Relaxed surfaces of ZnSiSe2 (Pnma)

Miller indices refer to the conventional cell with roughly a = 15.5 Å, b = 3.7 Å, c = 6.3 Å. A slab's termination, or an adsorbate's site, needn't be the most stable one. Unless it was free, the lattice is the bulk crystal's, which may come from another functional.

A (100) slab (8 Se, 4 Si and 4 Zn atoms), relaxed in r2SCAN+rVV10:
16
Lattice="3.6478 0 0 0 6.411 0 0 0 26.624" pbc="T T F"
Se 0.912 2.604 6.968
Se 2.736 5.889 6.988
Si 0.912 0.592 8.061
Zn 2.736 3.671 8.201
Zn 0.912 0.468 10.425
Si 2.736 3.797 10.561
Se 0.912 2.684 11.635
Se 2.736 5.809 11.657
Se 0.912 0.602 14.967
Se 2.736 3.727 14.989
Si 0.912 2.614 16.063
Zn 2.736 5.943 16.199
Zn 0.912 2.74 18.423
Si 2.736 5.819 18.563
Se 0.912 0.522 19.636
Se 2.736 3.807 19.656
